Relaxed crystal structures

Pb2HgO2I2 (C2/m), relaxed in r2SCAN:
{"group": "C2/m", "cell": {"a": 12.134, "b": 4.138, "c": 8.823, "beta": 122.47}, "sites": [["Hg", "2a", 0, 0, 0], ["Pb", "4i", 0.3088, 0.5, 0.2087], ["O", "4i", 0.1885, 0, 0.0536], ["I", "4i", 0.0698, 0.5, 0.337]]}

Ba2HgO2I2 (C2/m), relaxed in r2SCAN:
{"group": "C2/m", "cell": {"a": 12.482, "b": 4.434, "c": 8.915, "beta": 122.97}, "sites": [["Hg", "2a", 0, 0, 0], ["Ba", "4i", 0.2997, 0.5, 0.2201], ["O", "4i", 0.1807, 0, 0.0605], ["I", "4i", 0.0753, 0.5, 0.3585]]}

Ba4O3I2 (Ibam), relaxed in r2SCAN:
{"group": "Ibam", "cell": {"a": 6.409, "b": 11.944, "c": 14.913}, "sites": [["Ba", "16k", 0.211, 0.1385, 0.1594], ["I", "8j", 0.237, 0.3801, 0], ["O", "4a", 0, 0, 0.25], ["O", "8g", 0, 0.2775, 0.25]]}

Ba4O3I2 (Ibam), relaxed in r2SCAN:
{"group": "Ibam", "cell": {"a": 10.562, "b": 15.434, "c": 6.655}, "sites": [["Ba", "8j", 0.1429, 0.0744, 0], ["Ba", "8j", 0.402, 0.9003, 0], ["I", "8j", 0.3691, 0.2687, 0], ["O", "4a", 0, 0, 0.25], ["O", "8f", 0.329, 0, 0.25]]}

Ba8Hg2O7I2 (C222), relaxed in r2SCAN:
{"group": "C222", "cell": {"a": 6.383, "b": 14.782, "c": 12.532}, "sites": [["Ba", "8l", 0.2777, 0.0864, 0.131], ["Ba", "8l", 0.7544, 0.0751, 0.3709], ["I", "4k", 0.25, 0.25, 0.8555], ["Hg", "4k", 0.25, 0.25, 0.3954], ["O", "2b", 0, 0.5, 0], ["O", "2c", 0.5, 0, 0.5], ["O", "2d", 0, 0, 0.5], ["O", "4i", 0, 0, 0.2257], ["O", "4j", 0, 0.5, 0.2484]]}

Ba4Hg5O8I2 (C2/m), relaxed in r2SCAN:
{"group": "C2/m", "cell": {"a": 12.799, "b": 4.279, "c": 17.151, "beta": 86.22}, "sites": [["Hg", "2a", 0, 0, 0], ["Hg", "4i", 0.762, 0, 0.0752], ["Hg", "4i", 0.7059, 0.5, 0.2826], ["Ba", "4i", 0.994, 0.5, 0.1772], ["Ba", "4i", 0.9178, 0, 0.3775], ["O", "4i", 0.9107, 0, 0.1063], ["O", "4i", 0.1165, 0.5, 0.0473], ["O", "4i", 0.8566, 0.5, 0.3061], ["O", "4i", 0.0568, 0, 0.2578], ["I", "4i", 0.6352, 0, 0.4406]]}

Sr4Hg5O8I2 (C2/m), relaxed in r2SCAN:
{"group": "C2/m", "cell": {"a": 12.576, "b": 4.017, "c": 16.512, "beta": 86.21}, "sites": [["Hg", "2a", 0, 0, 0], ["Hg", "4i", 0.7572, 0, 0.0835], ["Hg", "4i", 0.7105, 0.5, 0.2813], ["Sr", "4i", 0.9914, 0.5, 0.1809], ["Sr", "4i", 0.9255, 0, 0.3745], ["O", "4i", 0.9083, 0, 0.1145], ["O", "4i", 0.1091, 0.5, 0.0542], ["O", "4i", 0.8639, 0.5, 0.3068], ["O", "4i", 0.0582, 0, 0.2565], ["I", "4i", 0.6354, 0, 0.4438]]}

Ba4Hg5O8I2 (P-1), relaxed in r2SCAN:
{"group": "P-1", "cell": {"a": 6.825, "b": 4.21, "c": 17.541, "alpha": 91.11, "beta": 93.67, "gamma": 72.33}, "sites": [["Hg", "1a", 0, 0, 0], ["Hg", "2i", 0.4182, 0.1948, 0.0852], ["Hg", "2i", 0.3351, 0.8148, 0.2879], ["Ba", "2i", 0.8738, 0.5396, 0.1844], ["Ba", "2i", 0.7922, 0.0937, 0.3805], ["O", "2i", 0.711, 0.1167, 0.107], ["O", "2i", 0.1148, 0.2929, 0.0719], ["O", "2i", 0.6411, 0.6619, 0.3086], ["O", "2i", 0.0322, 0.9652, 0.2658], ["I", "2i", 0.2498, 0.3699, 0.4431]]}

Ba2Hg3O4I2 (C2/m), relaxed in r2SCAN:
{"group": "C2/m", "cell": {"a": 12.666, "b": 5.08, "c": 8.806, "beta": 81.42}, "sites": [["Hg", "2a", 0, 0, 0], ["Hg", "4i", 0.7386, 0, 0.1142], ["Ba", "4i", 0.9328, 0.5, 0.2575], ["O", "4i", 0.8838, 0, 0.1889], ["O", "4i", 0.099, 0.5, 0.0394], ["I", "4i", 0.6421, 0.5, 0.3715]]}

Ba2Hg3O4I2 (C2/m), relaxed in LDA:
{"group": "C2/m", "cell": {"a": 12.347, "b": 5.033, "c": 9.802, "beta": 117.06}, "sites": [["Ba", "4i", 0.4475, 0, 0.7509], ["Hg", "2a", 0, 0, 0], ["Hg", "4i", 0.2079, 0, 0.8873], ["O", "4i", 0.0262, 0, 0.8098], ["O", "4i", 0.3844, 0, 0.9658], ["I", "4i", 0.2992, 0, 0.3459]]}

Ba2Hg3O4I2 (C2/m), relaxed in LDA:
{"group": "C2/m", "cell": {"a": 12.484, "b": 4.884, "c": 8.412, "beta": 81}, "sites": [["Hg", "2a", 0, 0, 0], ["Hg", "4i", 0.736, 0, 0.1175], ["Ba", "4i", 0.9314, 0.5, 0.2667], ["O", "4i", 0.8808, 0, 0.1955], ["O", "4i", 0.0961, 0.5, 0.0396], ["I", "4i", 0.6409, 0.5, 0.3746]]}

Ba2HgO2I2 (C2/m), relaxed in LDA:
{"group": "C2/m", "cell": {"a": 12.229, "b": 4.304, "c": 8.571, "beta": 123.26}, "sites": [["Hg", "2a", 0, 0, 0], ["Ba", "4i", 0.3023, 0.5, 0.2259], ["O", "4i", 0.1825, 0, 0.062], ["I", "4i", 0.0761, 0.5, 0.3585]]}

Ba2Hg2O3I2 (C2/m), relaxed in LDA:
{"group": "C2/m", "cell": {"a": 12.364, "b": 4.374, "c": 16.667, "beta": 100.79}, "sites": [["Hg", "2a", 0, 0, 0], ["Hg", "2d", 0.5, 0, 0.5], ["Hg", "4i", 0.7685, 0, 0.0718], ["Ba", "4i", 0.0176, 0.5, 0.1644], ["Ba", "4i", 0.2629, 0.5, 0.4035], ["O", "4i", 0.9327, 0, 0.1072], ["O", "4i", 0.1083, 0.5, 0.0392], ["O", "4i", 0.3357, 0, 0.4734], ["I", "4i", 0.7547, 0.5, 0.224], ["I", "4i", 0.5257, 0.5, 0.346]]}

Ba2Hg2O3I2 (P-1), relaxed in LDA:
{"group": "P-1", "cell": {"a": 6.556, "b": 4.217, "c": 17.475, "alpha": 86.03, "beta": 82.37, "gamma": 72.19}, "sites": [["Hg", "1a", 0, 0, 0], ["Hg", "1h", 0.5, 0.5, 0.5], ["Hg", "2i", 0.3951, 0.151, 0.0878], ["Ba", "2i", 0.7955, 0.4571, 0.1791], ["Ba", "2i", 0.0987, 0.2278, 0.4061], ["O", "2i", 0.6893, 0.0261, 0.1146], ["O", "2i", 0.0923, 0.2963, 0.0655], ["O", "2i", 0.195, 0.6616, 0.4758], ["I", "2i", 0.2264, 0.7051, 0.2349], ["I", "2i", 0.6692, 0.9607, 0.3508]]}

Ba2Hg2O3I2 (P-1), relaxed in r2SCAN:
{"group": "P-1", "cell": {"a": 6.684, "b": 4.356, "c": 18.172, "alpha": 86.37, "beta": 83.44, "gamma": 72.13}, "sites": [["Hg", "1a", 0, 0, 0], ["Hg", "1h", 0.5, 0.5, 0.5], ["Hg", "2i", 0.388, 0.1415, 0.0887], ["Ba", "2i", 0.7884, 0.4499, 0.1776], ["Ba", "2i", 0.0975, 0.2257, 0.4086], ["O", "2i", 0.6809, 0.0176, 0.1148], ["O", "2i", 0.0853, 0.2823, 0.0674], ["O", "2i", 0.1965, 0.6604, 0.4761], ["I", "2i", 0.2199, 0.698, 0.2356], ["I", "2i", 0.6683, 0.9567, 0.3511]]}
